Relaxed crystal structures

Cu2WTe4 (Pban), relaxed in r2SCAN+rVV10:
{"group": "Pban", "origin": 1, "cell": {"a": 5.752, "b": 11.876, "c": 5.734}, "sites": [["W", "2a", 0, 0, 0], ["Cu", "2b", 0.5, 0, 0], ["Cu", "2d", 0, 0, 0.5], ["Te", "8m", 0.2506, 0.1322, 0.2498]]}

Cu2WTe4 (P-42c), relaxed in r2SCAN+rVV10:
{"group": "P-42c", "cell": {"a": 5.833, "c": 11.472}, "sites": [["W", "2a", 0, 0, 0.25], ["Cu", "2b", 0.5, 0, 0.25], ["Cu", "2e", 0, 0, 0], ["Te", "8n", 0.2486, 0.2668, 0.1251]]}
